Relaxed structures: P6422 TaSi2(0001) on P21/m Pt6Si5(001)

7 cells of TaSi2(0001) on 6 of Pt6Si5(001), with [1-540] along [1-30]; the film is strained by −2.1% and −3.4% in the plane and +1.2% along its normal. The learned potential PET-MAD placed the film on the substrate, for up to three pairs of terminations. DFT then relaxed up to 6 Å on each side of the interface, with the rest of the substrate held and the rest of the film rigid, and the same atoms of each slab alone.

The interface (72 Pt, 144 Si and 42 Ta atoms), relaxed in r2SCAN+rVV10:
258
Lattice="10.5543 6.1741 0 -10.5543 6.1741 0 0 0 40.32" pbc="T T F"
Pt -4.394 4.612 6.798
Pt -0.876 4.612 6.798
Pt 2.643 4.612 6.798
Pt 6.161 4.612 6.798
Pt -0.876 10.786 6.798
Pt 2.643 10.786 6.798
Si -0.875 0.788 6.92
Si -7.911 6.962 6.92
Si -4.393 6.962 6.92
Si -0.875 6.962 6.92
Si 2.643 6.962 6.92
Si 6.162 6.962 6.92
Pt -2.635 2.346 6.962
Pt 0.883 2.346 6.962
Pt -6.153 8.52 6.962
Pt -2.635 8.52 6.962
Pt 0.883 8.52 6.962
Pt 4.401 8.52 6.962
Si -6.154 4.36 8.335
Si -2.636 4.36 8.335
Si 0.882 4.36 8.335
Si 4.401 4.36 8.335
Si -2.636 10.534 8.335
Si 0.882 10.534 8.335
Si -2.639 1.571 9.171
Si 0.88 1.571 9.171
Si -6.157 7.745 9.171
Si -2.639 7.745 9.171
Si 0.879 7.745 9.171
Si 4.398 7.745 9.171
Pt -7.918 5.979 9.261
Pt -4.4 5.979 9.261
Pt -0.882 5.979 9.261
Pt 2.637 5.979 9.261
Pt 6.155 5.979 9.261
Pt 9.673 5.979 9.261
Pt -0.881 1.985 10.843
Pt 2.637 1.985 10.843
Pt -6.157 4.264 10.77
Pt -2.639 4.264 10.77
Pt 0.879 4.264 10.77
Pt 4.397 4.264 10.77
Pt -4.399 8.159 10.843
Pt -0.881 8.159 10.843
Pt 2.637 8.159 10.843
Pt 6.155 8.159 10.843
Pt -2.639 10.438 10.77
Pt 0.879 10.438 10.77
Si -7.916 5.726 11.692
Si -4.398 5.726 11.692
Si -0.879 5.726 11.692
Si 2.639 5.726 11.692
Si 6.157 5.726 11.692
Si 9.675 5.726 11.692
Si -2.639 2.625 12.55
Si 0.88 2.625 12.55
Si 4.398 2.625 12.55
Si -2.639 8.799 12.55
Si 0.879 8.799 12.55
Si 4.398 8.799 12.55
Pt -6.157 4.956 13.515
Pt -2.639 4.956 13.515
Pt 0.879 4.956 13.515
Pt 4.398 4.956 13.515
Pt 7.916 4.956 13.515
Pt 0.88 11.13 13.515
Pt -0.88 1.218 13.563
Pt -7.916 7.393 13.563
Pt -4.398 7.393 13.563
Pt -0.879 7.393 13.563
Pt 2.639 7.393 13.563
Pt 6.157 7.393 13.563
Si -4.398 3.55 14.528
Si -0.88 3.55 14.528
Si 2.639 3.55 14.528
Si -4.398 9.724 14.528
Si -0.879 9.724 14.528
Si 2.639 9.724 14.528
Si -9.675 6.623 15.387
Si -6.157 6.623 15.387
Si -2.639 6.623 15.387
Si 0.879 6.623 15.387
Si 4.398 6.623 15.387
Si 7.916 6.623 15.387
Pt -0.837 1.914 16.247
Pt -6.24 4.221 16.227
Pt -2.66 4.203 16.204
Pt 6.105 8.068 16.245
Pt -2.628 10.361 16.191
Pt 2.627 1.913 16.306
Pt 0.96 4.268 16.251
Pt 4.353 4.276 16.305
Pt -4.426 8.084 16.269
Pt -0.856 8.071 16.294
Pt 2.648 8.055 16.347
Pt 0.911 10.421 16.261
Si -4.449 4.481 17.796
Si -0.866 4.488 17.775
Si 6.215 4.454 17.844
Pt -2.647 6.387 17.832
Pt 7.927 6.375 17.789
Si -0.901 10.655 17.835
Pt -9.652 6.439 17.943
Pt -6.208 6.389 17.855
Pt 0.873 6.434 17.945
Si 2.611 4.572 17.996
Si 2.613 10.679 17.963
Pt 4.373 6.417 18.062
Si -0.86 1.825 18.592
Si -4.39 7.891 18.634
Si 6.205 7.989 18.576
Si 2.605 1.861 18.71
Si -0.92 7.949 18.7
Si 2.696 7.991 18.824
Pt -0.932 3.72 20.026
Si -2.745 5.14 19.955
Pt -4.514 3.663 20.058
Si 4.529 5.003 20.131
Si -6.169 5.283 20.088
Pt -4.218 9.734 20.106
Pt -1.002 9.879 20.102
Si 0.748 11.474 20.105
Pt -2.588 1.523 20.202
Si 0.777 5.354 20.181
Si 7.876 5.36 20.193
Pt 2.559 3.749 20.321
Pt -6.16 7.646 20.297
Pt 2.593 9.93 20.311
Pt -2.684 7.385 20.423
Pt 0.761 1.564 20.543
Pt 0.867 7.751 20.498
Pt 5.137 7.224 20.695
Si -2.382 3.143 22.21
Si 2.169 2.239 22.432
Si 1.063 9.293 22.428
Si -0.975 11.038 22.353
Si -0.554 1.119 22.486
Ta 4.616 3.187 22.535
Ta 0.122 3.969 22.528
Si -6.912 4.163 22.51
Si 2.612 5.027 22.458
Si -1.894 5.781 22.514
Si 0.492 6.541 22.505
Si -6.42 6.608 22.461
Si -3.962 7.665 22.549
Si 5.784 8.633 22.486
Si -3.399 10.204 22.474
Ta -4.356 5.012 22.573
Ta -8.969 5.754 22.58
Si 4.904 5.756 22.572
Ta 3.087 7.619 22.568
Ta -1.432 8.419 22.606
Ta 7.557 6.634 22.675
Si 0.58 0.569 24.719
Ta -1.437 2.257 24.672
Si 1.072 3.071 24.721
Si -3.431 3.985 24.737
Si 3.59 4.098 24.713
Si -7.982 4.847 24.747
Si -0.92 4.928 24.738
Ta 6.106 4.952 24.718
Ta 1.579 5.789 24.738
Si -5.429 5.875 24.742
Si 4.068 6.662 24.74
Ta -7.462 7.555 24.706
Si -4.967 8.402 24.745
Si 2.087 8.506 24.723
Ta 4.594 9.342 24.697
Ta 0.073 10.194 24.693
Si 8.627 5.717 24.776
Ta -2.929 6.677 24.768
Si -0.436 7.485 24.762
Si 6.611 7.659 24.769
Si -2.44 9.382 24.767
Si -2.707 1.866 26.94
Si -0.146 2.672 26.928
Si -4.665 3.564 26.934
Si 4.813 4.506 26.939
Si 7.399 5.323 26.945
Si 0.291 5.383 26.943
Si 2.874 6.21 26.947
Si -8.754 7.155 26.938
Si -6.176 7.975 26.94
Si 3.305 8.918 26.939
Si -1.211 9.796 26.941
Si 1.356 10.616 26.943
Ta 2.337 3.593 26.953
Ta -2.186 4.477 26.98
Ta -6.716 5.363 26.964
Ta 9.884 6.237 26.977
Si -4.234 6.274 26.956
Si -1.642 7.082 26.962
Ta 5.351 7.122 26.96
Ta 0.834 8.002 26.959
Ta -3.693 8.88 26.978
Si -0.374 1.402 29.169
Si 2.033 2.256 29.166
Si -2.49 3.138 29.166
Ta 4.599 3.152 29.165
Ta 0.076 4.034 29.165
Ta -4.447 4.916 29.165
Si 2.641 4.93 29.169
Ta -8.971 5.798 29.165
Si -1.882 5.812 29.169
Si 5.049 5.784 29.166
Si -6.405 6.694 29.169
Si 0.526 6.666 29.166
Ta 7.615 6.68 29.165
Si -3.998 7.548 29.166
Ta 3.091 7.562 29.165
Ta -1.432 8.444 29.165
Si 5.657 8.458 29.169
Si 1.133 9.34 29.169
Si -3.39 10.222 29.169
Si 3.541 10.194 29.166
Si -0.982 11.076 29.166
Si 0.591 0.562 31.356
Ta -1.431 2.27 31.353
Si 1.074 3.092 31.354
Si -3.449 3.974 31.354
Si 3.607 4.09 31.356
Si -7.973 4.856 31.354
Ta 6.108 4.916 31.353
Si -0.917 4.972 31.356
Si 8.613 5.738 31.354
Ta 1.585 5.798 31.353
Si -5.44 5.854 31.356
Si 4.089 6.62 31.354
Ta -2.938 6.68 31.353
Si -0.434 7.502 31.354
Ta -7.462 7.562 31.353
Si 6.622 7.619 31.356
Si -4.957 8.384 31.354
Si 2.099 8.501 31.356
Ta 4.6 9.326 31.353
Si -2.424 9.383 31.356
Ta 0.077 10.208 31.353
Ta 2.342 3.592 33.495
Ta -2.182 4.474 33.495
Ta -6.705 5.356 33.495
Ta 9.88 6.238 33.495
Ta 5.357 7.12 33.495
Ta 0.834 8.002 33.495
Ta -3.69 8.884 33.495
Si -2.708 1.821 33.593
Si -0.153 2.72 33.59
Si -4.676 3.602 33.59
Si 4.831 4.467 33.593
Si 0.308 5.349 33.593
Si 7.386 5.366 33.59
Si -4.216 6.231 33.593
Si 2.863 6.248 33.59
Si -8.739 7.113 33.593
Si -1.66 7.13 33.59
Si -6.183 8.012 33.59
Si 3.323 8.877 33.593
Si -1.2 9.759 33.593
Si 1.355 10.658 33.59

The strained slab of P6422 TaSi2(0001) alone (84 Si and 42 Ta atoms), relaxed in r2SCAN+rVV10:
126
Lattice="10.5543 6.1741 0 -10.5543 6.1741 0 0 0 25.6" pbc="T T F"
Si -0.47 1.404 7.161
Si 2.079 2.223 7.161
Si -2.444 3.104 7.161
Si 2.546 4.933 7.161
Si -1.977 5.814 7.161
Si 5.095 5.75 7.161
Si 0.571 6.633 7.161
Si -6.501 6.697 7.161
Si -3.952 7.515 7.161
Si 5.561 8.461 7.161
Si 1.038 9.343 7.161
Si -3.485 10.225 7.161
Si 3.587 10.161 7.161
Si -0.936 11.043 7.161
Ta 4.574 3.137 7.351
Ta 0.051 4.019 7.351
Ta -4.472 4.901 7.351
Ta -8.995 5.783 7.351
Ta 7.59 6.665 7.351
Ta 3.067 7.547 7.351
Ta -1.457 8.429 7.351
Si 0.56 0.55 9.471
Ta -1.459 2.252 9.465
Si 1.045 3.072 9.471
Si -3.478 3.954 9.471
Si 3.575 4.078 9.471
Si -8.001 4.836 9.471
Ta 6.08 4.898 9.465
Si -0.948 4.96 9.471
Si 8.584 5.718 9.471
Si -5.471 5.842 9.471
Ta 1.556 5.78 9.465
Si 4.061 6.6 9.471
Ta -2.967 6.662 9.465
Ta -7.49 7.544 9.465
Si -0.462 7.482 9.471
Si 6.591 7.606 9.471
Si -4.986 8.364 9.471
Si 2.068 8.488 9.471
Ta 4.572 9.308 9.465
Si -2.456 9.37 9.471
Ta 0.049 10.19 9.465
Si -2.75 1.839 11.677
Si -0.168 2.665 11.677
Si -4.691 3.547 11.677
Ta 2.31 3.576 11.699
Ta -2.213 4.458 11.699
Si 4.789 4.485 11.677
Ta -6.736 5.34 11.699
Si 7.371 5.311 11.677
Si 0.266 5.367 11.677
Si -4.258 6.249 11.677
Si 2.847 6.193 11.677
Ta 9.849 6.222 11.699
Si -8.781 7.131 11.677
Si -1.676 7.075 11.677
Ta 5.326 7.104 11.699
Si -6.199 7.957 11.677
Ta 0.803 7.986 11.699
Ta -3.721 8.868 11.699
Si 3.281 8.896 11.677
Si -1.242 9.777 11.677
Si 1.339 10.603 11.677
Si -0.401 1.383 13.903
Si 2.006 2.238 13.9
Si -2.517 3.12 13.9
Ta 4.572 3.134 13.899
Ta 0.049 4.016 13.899
Ta -4.474 4.898 13.899
Si 2.614 4.912 13.903
Ta -8.998 5.78 13.899
Si -1.909 5.794 13.903
Si 5.022 5.766 13.9
Si 0.499 6.648 13.9
Si -6.432 6.676 13.903
Ta 7.588 6.662 13.899
Si -4.025 7.53 13.9
Ta 3.065 7.544 13.899
Ta -1.459 8.426 13.899
Si 5.63 8.44 13.903
Si 1.107 9.322 13.903
Si -3.417 10.204 13.903
Si 3.514 10.176 13.9
Si -1.009 11.058 13.9
Si 0.564 0.544 16.09
Ta -1.458 2.251 16.087
Si 1.047 3.074 16.088
Si -3.476 3.956 16.088
Si 3.58 4.072 16.09
Si -8 4.838 16.088
Ta 6.081 4.897 16.087
Si -0.944 4.954 16.09
Si 8.586 5.72 16.088
Si -5.467 5.836 16.09
Ta 1.558 5.779 16.087
Si 4.062 6.602 16.088
Ta -2.965 6.662 16.087
Ta -7.489 7.544 16.087
Si -0.461 7.484 16.088
Si 6.595 7.6 16.09
Si -4.984 8.366 16.088
Si 2.072 8.482 16.09
Ta 4.574 9.308 16.087
Si -2.451 9.364 16.09
Ta 0.05 10.19 16.087
Ta 2.315 3.574 18.229
Ta -2.209 4.456 18.229
Ta -6.732 5.338 18.229
Ta 9.853 6.22 18.229
Ta 5.33 7.102 18.229
Ta 0.807 7.984 18.229
Ta -3.716 8.866 18.229
Si -2.735 1.803 18.327
Si -0.179 2.702 18.324
Si -4.703 3.584 18.324
Si 4.804 4.449 18.327
Si 0.281 5.331 18.327
Si 7.359 5.348 18.324
Si -4.243 6.213 18.327
Si 2.836 6.23 18.324
Si -8.766 7.095 18.327
Si -1.687 7.112 18.324
Si -6.211 7.994 18.324
Si 3.296 8.859 18.327
Si -1.227 9.741 18.327
Si 1.328 10.64 18.324

The interface (72 Pt, 144 Si and 42 Ta atoms), relaxed in r2SCAN+rVV10:
258
Lattice="10.5543 6.1741 0 -10.5543 6.1741 0 0 0 40.32" pbc="T T F"
Si -2.634 3.258 6.639
Si 0.884 3.258 6.639
Si 4.402 3.258 6.639
Si -2.634 9.432 6.639
Si 0.884 9.432 6.639
Si 4.402 9.432 6.639
Si 0.883 0.713 7.209
Pt -7.911 4.916 7.224
Pt -4.393 4.916 7.224
Pt -0.875 4.916 7.224
Pt 2.643 4.916 7.224
Pt 6.161 4.916 7.224
Si -6.153 6.887 7.209
Si -2.635 6.887 7.209
Si 0.883 6.887 7.209
Si 4.402 6.887 7.209
Si 7.92 6.887 7.209
Pt -0.875 11.09 7.224
Pt -0.882 0.927 8.933
Pt -7.918 7.101 8.933
Pt -4.4 7.101 8.933
Pt -0.882 7.101 8.933
Pt 2.637 7.101 8.933
Pt 6.155 7.101 8.933
Pt -2.637 3.326 9.009
Pt 0.881 3.326 9.009
Pt 4.4 3.326 9.009
Pt -2.637 9.5 9.009
Pt 0.882 9.5 9.009
Pt 4.4 9.5 9.009
Si -7.913 4.798 9.772
Si -4.395 4.798 9.772
Si -0.877 4.798 9.772
Si 2.641 4.798 9.772
Si 6.16 4.798 9.772
Si -0.877 10.972 9.772
Si -2.637 1.645 10.671
Si 0.881 1.645 10.671
Si -6.155 7.819 10.671
Si -2.637 7.819 10.671
Si 0.881 7.819 10.671
Si 4.399 7.819 10.671
Pt -6.157 4.007 11.659
Pt -2.639 4.007 11.659
Pt 0.879 4.007 11.659
Pt 4.398 4.007 11.659
Pt -7.916 6.444 11.708
Pt -4.398 6.444 11.708
Pt -0.88 6.444 11.708
Pt 2.639 6.444 11.708
Pt 6.157 6.444 11.708
Pt 9.675 6.444 11.708
Pt -2.639 10.181 11.659
Pt 0.879 10.181 11.659
Si -4.398 2.601 12.673
Si -0.879 2.601 12.673
Si 2.639 2.601 12.673
Si -4.398 8.775 12.673
Si -0.879 8.775 12.673
Si 2.639 8.775 12.673
Si -9.675 5.674 13.531
Si -6.157 5.674 13.531
Si -2.639 5.674 13.531
Si 0.879 5.674 13.531
Si 4.398 5.674 13.531
Si 7.916 5.674 13.531
Pt -0.88 0.954 14.435
Pt -2.639 3.282 14.361
Pt 0.879 3.282 14.361
Pt 4.398 3.282 14.361
Pt -7.916 7.128 14.435
Pt -4.398 7.128 14.435
Pt -0.879 7.128 14.435
Pt 2.639 7.128 14.435
Pt 6.157 7.128 14.435
Pt -2.639 9.457 14.361
Pt 0.88 9.457 14.361
Pt 4.398 9.457 14.361
Si 2.632 3.544 16.003
Si -4.406 3.552 16.006
Si -0.881 3.551 15.988
Pt -2.642 5.432 16.033
Pt 0.874 5.426 16.02
Pt 7.906 5.437 16.023
Pt -6.156 5.465 16.047
Pt 4.39 5.455 16.041
Si -4.399 9.704 16
Si -0.881 9.709 15.955
Si 2.646 9.713 15.969
Pt 0.889 11.629 16.028
Si -0.884 0.8 16.803
Si -7.884 7 16.824
Si -0.894 6.954 16.831
Si 2.592 6.996 16.823
Si 6.105 7.019 16.818
Si -4.386 6.986 16.854
Pt -0.875 2.696 18.178
Si 4.404 4.31 18.241
Pt -0.898 8.888 18.164
Pt 2.641 8.924 18.182
Si 0.891 10.47 18.242
Pt -4.49 2.733 18.257
Pt 2.704 2.705 18.254
Si -2.661 4.22 18.316
Si -6.184 4.339 18.321
Pt -4.415 8.899 18.262
Si -2.671 10.46 18.291
Si 0.897 4.217 18.37
Pt 7.816 6.6 18.513
Pt -2.664 6.515 18.619
Pt 0.844 6.515 18.571
Pt -9.635 6.64 18.574
Pt -6.086 6.648 18.635
Pt 4.299 6.649 18.592
Pt -0.811 11.069 19.914
Pt -7.806 4.936 20.106
Pt 2.803 4.739 20.255
Pt -4.484 4.768 20.325
Pt 5.836 4.892 20.262
Si 6.196 7.225 20.319
Si -0.885 7.583 20.321
Pt -2.535 2.581 20.398
Si 2.486 7.067 20.405
Si -4.207 7.182 20.403
Si -8.187 7.338 20.429
Si -0.787 0.945 20.479
Pt 1.041 8.928 20.474
Pt 0.533 2.977 20.585
Pt -2.629 9.181 20.551
Pt -1.033 5.324 20.677
Pt -6.147 8.615 20.812
Pt 4.296 8.696 20.804
Si 7.274 4.672 22.418
Si 7.76 7.354 22.502
Si -4.707 3.124 22.596
Si 4.869 3.938 22.615
Si 0.266 4.639 22.63
Si 2.602 5.534 22.558
Si -4.265 5.652 22.574
Si -8.808 6.315 22.587
Si -1.351 9.027 22.636
Si 1.13 10.07 22.552
Si -0.324 2.028 22.723
Ta 2.254 2.873 22.703
Ta -2.271 3.853 22.742
Ta -6.806 4.657 22.664
Si -1.896 6.471 22.741
Ta 5.219 6.497 22.657
Si -6.419 7.195 22.731
Si 3.099 7.997 22.749
Ta 0.613 7.268 22.755
Ta -3.874 8.214 22.817
Ta -0.826 11.768 22.758
Ta 3.707 4.681 24.839
Si 6.229 5.524 24.835
Ta 6.727 8.222 24.829
Ta 2.195 9.093 24.846
Ta 0.717 1.145 24.893
Si 3.219 1.964 24.892
Si -1.319 2.858 24.925
Si -5.848 3.739 24.865
Si 1.215 3.834 24.887
Si -3.312 4.755 24.927
Si -7.821 5.601 24.881
Ta -0.806 5.562 24.921
Ta -5.308 6.445 24.916
Si 1.685 6.371 24.909
Si 8.735 6.513 24.909
Si 4.243 7.388 24.893
Si -0.309 8.282 24.912
Si -4.831 9.183 24.93
Ta -2.329 10 24.883
Si 0.181 10.802 24.909
Si -2.827 7.289 24.966
Si -0.6 0.746 27.101
Si 1.993 1.559 27.109
Si -2.543 2.445 27.096
Ta -0.051 3.358 27.128
Ta -4.585 4.233 27.126
Si 2.428 4.269 27.089
Si 5.001 5.098 27.078
Si -2.104 5.157 27.117
Si -6.629 6.03 27.108
Si 0.488 5.968 27.113
Ta 7.471 6.01 27.122
Si -4.045 6.851 27.121
Ta 2.965 6.888 27.115
Ta -1.561 7.774 27.148
Si 5.444 7.804 27.093
Ta -6.088 8.652 27.119
Si 0.918 8.687 27.095
Si 3.496 9.497 27.089
Si -3.606 9.576 27.109
Si -1.032 10.381 27.1
Ta 1.452 11.296 27.124
Si -0.363 2.022 29.325
Si -4.886 2.904 29.325
Ta 2.203 2.918 29.323
Ta -2.32 3.8 29.323
Si 4.768 3.813 29.328
Ta -6.844 4.682 29.323
Si 0.245 4.696 29.328
Si 7.176 4.668 29.325
Si 2.653 5.55 29.325
Si -4.278 5.577 29.328
Si -1.871 6.432 29.325
Ta 5.218 6.446 29.323
Si -8.802 6.46 29.328
Si -6.394 7.314 29.325
Ta 0.695 7.328 29.323
Si 7.784 7.342 29.328
Ta -3.828 8.21 29.323
Si 3.26 8.224 29.328
Si -1.263 9.106 29.328
Si 1.145 9.96 29.325
Ta -0.813 11.738 29.323
Ta 0.696 1.153 31.511
Si 3.201 1.976 31.512
Si -1.323 2.858 31.512
Si -5.846 3.74 31.512
Si 1.21 3.856 31.515
Si -3.313 4.738 31.515
Ta 3.712 4.681 31.511
Si 6.216 5.504 31.512
Si -7.836 5.62 31.515
Ta -0.812 5.563 31.511
Ta -5.335 6.445 31.511
Si 1.693 6.386 31.512
Si 8.749 6.502 31.515
Si -2.83 7.268 31.512
Si 4.226 7.384 31.515
Ta 6.727 8.21 31.511
Si -0.298 8.266 31.515
Si -4.821 9.148 31.515
Ta 2.204 9.091 31.511
Ta -2.319 9.973 31.511
Si 0.185 10.796 31.512
Si 1.974 1.604 33.748
Si -2.549 2.486 33.748
Ta -0.055 3.358 33.654
Ta -4.578 4.24 33.654
Si 4.99 5.132 33.748
Si 0.467 6.014 33.748
Ta 7.484 6.004 33.654
Si -4.057 6.896 33.748
Ta 2.961 6.886 33.654
Ta -1.563 7.768 33.654
Ta -6.086 8.65 33.654
Si 3.482 9.542 33.748
Si -1.041 10.424 33.748
Ta 1.453 11.296 33.654
Si -0.581 0.705 33.751
Si 2.434 4.233 33.751
Si -2.089 5.115 33.751
Si -6.612 5.997 33.751
Si 5.45 7.761 33.751
Si 0.927 8.643 33.751
Si -3.597 9.525 33.751

The interface (72 Pt, 144 Si and 42 Ta atoms), relaxed in r2SCAN+rVV10:
258
Lattice="10.5543 6.1741 0 -10.5543 6.1741 0 0 0 40.32" pbc="T T F"
Pt -4.389 2.641 6.788
Pt -0.871 2.641 6.788
Pt 2.647 2.641 6.788
Si -6.147 4.181 6.778
Si -2.629 4.181 6.778
Si 0.889 4.181 6.778
Si 4.407 4.181 6.778
Pt -4.389 8.815 6.788
Pt -0.871 8.815 6.788
Pt 2.647 8.815 6.788
Si -2.629 10.355 6.778
Si 0.889 10.355 6.778
Pt -9.669 6.499 7.214
Pt -6.151 6.499 7.214
Pt -2.633 6.499 7.214
Pt 0.885 6.499 7.214
Pt 4.404 6.499 7.214
Pt 7.922 6.499 7.214
Pt -7.915 4.784 8.738
Pt -4.397 4.784 8.738
Pt -0.879 4.784 8.738
Pt 2.639 4.784 8.738
Pt 6.157 4.784 8.738
Pt -0.879 10.958 8.738
Si -0.873 0.949 8.785
Si -7.91 7.123 8.785
Si -4.391 7.123 8.785
Si -0.873 7.123 8.785
Si 2.645 7.123 8.785
Si 6.163 7.123 8.785
Pt -2.634 2.506 9.085
Pt 0.884 2.506 9.085
Pt -6.152 8.681 9.085
Pt -2.634 8.681 9.085
Pt 0.884 8.681 9.085
Pt 4.402 8.681 9.085
Si -6.156 4.447 10.44
Si -2.638 4.447 10.44
Si 0.881 4.447 10.44
Si 4.399 4.447 10.44
Si -2.638 10.621 10.44
Si 0.881 10.621 10.44
Pt -7.917 5.998 11.245
Pt -4.399 5.998 11.245
Pt -0.881 5.998 11.245
Pt 2.637 5.998 11.245
Pt 6.156 5.998 11.245
Pt 9.674 5.998 11.245
Si -2.639 1.69 11.282
Si 0.879 1.69 11.282
Si -6.157 7.864 11.282
Si -2.639 7.864 11.282
Si 0.88 7.864 11.282
Si 4.398 7.864 11.282
Pt -6.157 4.272 12.839
Pt -2.639 4.272 12.839
Pt 0.88 4.272 12.839
Pt 4.398 4.272 12.839
Pt -2.639 10.446 12.839
Pt 0.88 10.446 12.839
Pt -0.879 1.943 12.914
Pt 2.639 1.943 12.914
Pt -4.398 8.117 12.914
Pt -0.879 8.117 12.914
Pt 2.639 8.117 12.914
Pt 6.157 8.117 12.914
Si -7.916 5.726 13.743
Si -4.398 5.726 13.743
Si -0.879 5.726 13.743
Si 2.639 5.726 13.743
Si 6.157 5.726 13.743
Si 9.675 5.726 13.743
Si -2.639 2.625 14.601
Si 0.88 2.625 14.601
Si 4.398 2.625 14.601
Si -2.639 8.799 14.601
Si 0.879 8.799 14.601
Si 4.398 8.799 14.601
Pt 7.92 4.967 15.464
Pt -0.881 1.228 15.558
Pt 0.867 4.936 15.628
Pt 4.351 4.93 15.639
Pt -6.179 4.967 15.568
Pt -2.631 4.955 15.572
Pt -4.385 7.399 15.615
Pt -0.88 7.383 15.578
Pt 2.65 7.395 15.59
Pt 6.159 7.385 15.563
Pt 0.931 11.156 15.582
Pt -7.934 7.424 15.665
Si -4.413 3.55 16.542
Si -0.823 9.737 16.471
Si -0.884 3.558 16.602
Si -4.413 9.748 16.562
Si 2.621 9.778 16.627
Si 2.596 3.551 16.681
Si 7.922 6.531 17.348
Si -2.656 6.588 17.473
Si 0.847 6.555 17.547
Si 4.351 6.536 17.594
Si -9.645 6.642 17.585
Si -6.131 6.573 17.557
Pt -2.528 10.376 18.061
Pt -0.95 1.8 18.226
Pt -2.666 4.191 18.244
Pt -6.136 4.261 18.213
Pt -0.887 8.047 18.225
Pt 6.192 7.96 18.213
Pt -4.409 8.079 18.306
Pt 2.594 8.06 18.25
Pt 0.75 10.536 18.279
Pt 0.774 4.266 18.353
Pt 4.436 4.251 18.424
Pt 2.715 1.85 18.453
Si 6.374 4.211 19.806
Si 2.685 10.164 19.924
Pt 7.888 6.177 19.955
Pt -2.832 6.373 19.951
Si -3.935 3.278 20.052
Si 2.637 3.846 20.07
Si -1.197 4.472 20.13
Si -1.153 10.318 20.072
Pt 3.629 6.254 20.245
Si -0.537 1.195 20.388
Si -7.237 6.66 20.378
Si -0.705 7.365 20.437
Si 5.73 7.227 20.46
Si 1.887 7.864 20.489
Pt -5.404 4.978 20.723
Si -4.398 8.11 20.693
Pt 0.929 5.512 20.832
Pt 1.026 11.671 20.797
Si -1.791 3.252 22.248
Si 2.656 2.493 22.303
Si 8.223 6.874 22.309
Ta -2.875 10.333 22.298
Si 3.726 7.698 22.372
Si -3.808 5.303 22.478
Si -0.828 8.618 22.473
Si 5.118 3.38 22.633
Si -6.441 4.016 22.574
Si 0.592 4.009 22.623
Si 5.706 5.896 22.6
Ta -1.338 5.952 22.562
Ta -5.838 7.003 22.634
Ta 6.227 8.635 22.551
Ta 1.7 9.435 22.574
Si -0.389 11.046 22.594
Ta 0.195 1.507 22.725
Ta 3.181 5.058 22.657
Si -8.274 6.201 22.663
Si -3.234 7.723 22.677
Si 1.297 6.865 22.761
Ta -2.838 4.202 24.687
Si 6.749 5.126 24.741
Ta 9.228 5.985 24.726
Si 7.212 7.671 24.744
Si -1.869 9.47 24.741
Si -0.84 2.506 24.815
Ta 1.704 3.338 24.819
Si -5.327 3.384 24.761
Si 4.198 4.166 24.833
Si -0.328 5.026 24.773
Ta -7.353 5.073 24.783
Si -4.864 5.918 24.77
Si 2.215 6.005 24.848
Ta 4.706 6.846 24.764
Si -2.295 6.893 24.822
Ta 0.16 7.742 24.809
Si -6.849 7.817 24.829
Ta -4.341 8.638 24.828
Si 2.688 8.553 24.789
Si 0.698 10.422 24.786
Si -9.37 6.787 24.852
Si -0.05 0.188 27.002
Ta -2.086 1.997 27.019
Si 0.387 2.914 27.004
Si 2.981 3.726 27.025
Si -4.112 3.802 26.973
Si -1.567 4.612 26.98
Ta 5.471 4.658 27.022
Si -6.06 5.491 27.002
Ta 0.926 5.523 27.016
Si 7.948 5.565 26.989
Ta -3.596 6.417 27.013
Si 3.428 6.458 27.019
Ta -8.11 7.288 27.04
Si -1.115 7.338 27.02
Si 6.004 7.258 26.978
Si 1.476 8.139 27.005
Si -5.633 8.214 27.011
Si -3.042 9.024 27.015
Ta 3.957 9.064 27.011
Ta -0.572 9.939 27.02
Si 1.904 10.858 27.007
Ta 0.182 1.561 29.22
Si 2.747 2.457 29.224
Si -1.776 3.338 29.224
Si 5.154 3.311 29.221
Si -6.3 4.221 29.224
Si 0.631 4.193 29.221
Si -3.892 5.075 29.221
Ta 3.197 5.089 29.22
Si -8.415 5.957 29.221
Ta -1.326 5.971 29.22
Si 5.762 5.984 29.224
Si 8.17 6.839 29.221
Ta -5.849 6.853 29.22
Si 1.239 6.867 29.224
Si -3.284 7.749 29.224
Si 3.647 7.721 29.221
Si -0.877 8.603 29.221
Ta 6.213 8.617 29.22
Ta 1.689 9.499 29.22
Ta -2.834 10.381 29.22
Si -0.269 11.277 29.224
Si -0.811 2.499 31.412
Ta 1.691 3.324 31.408
Si -5.334 3.381 31.412
Si 4.195 4.147 31.409
Ta -2.833 4.206 31.408
Si -0.328 5.029 31.409
Ta -7.356 5.088 31.408
Si 6.728 5.145 31.412
Si -4.852 5.911 31.409
Si 2.204 6.027 31.412
Ta 9.229 5.97 31.408
Si -9.375 6.793 31.409
Si -2.319 6.909 31.412
Ta 4.706 6.853 31.408
Ta 0.183 7.734 31.408
Si 7.21 7.675 31.409
Si -6.842 7.791 31.412
Ta -4.341 8.617 31.408
Si 2.687 8.557 31.409
Si -1.836 9.439 31.409
Si 0.697 10.437 31.412
Si -0.047 0.247 33.645
Ta -2.076 2.001 33.55
Si 0.413 2.876 33.648
Si -4.11 3.758 33.648
Si 2.969 3.775 33.645
Ta 5.463 4.647 33.55
Si -1.555 4.657 33.645
Si -6.078 5.539 33.645
Ta 0.939 5.529 33.55
Si 7.952 5.522 33.648
Ta -3.584 6.411 33.55
Si 3.429 6.404 33.648
Ta -8.107 7.293 33.55
Si -1.095 7.286 33.648
Si 5.984 7.303 33.645
Si -5.618 8.168 33.648
Si 1.461 8.185 33.645
Si -3.062 9.067 33.645
Ta 3.955 9.057 33.55
Ta -0.568 9.939 33.55
Si 1.921 10.814 33.648
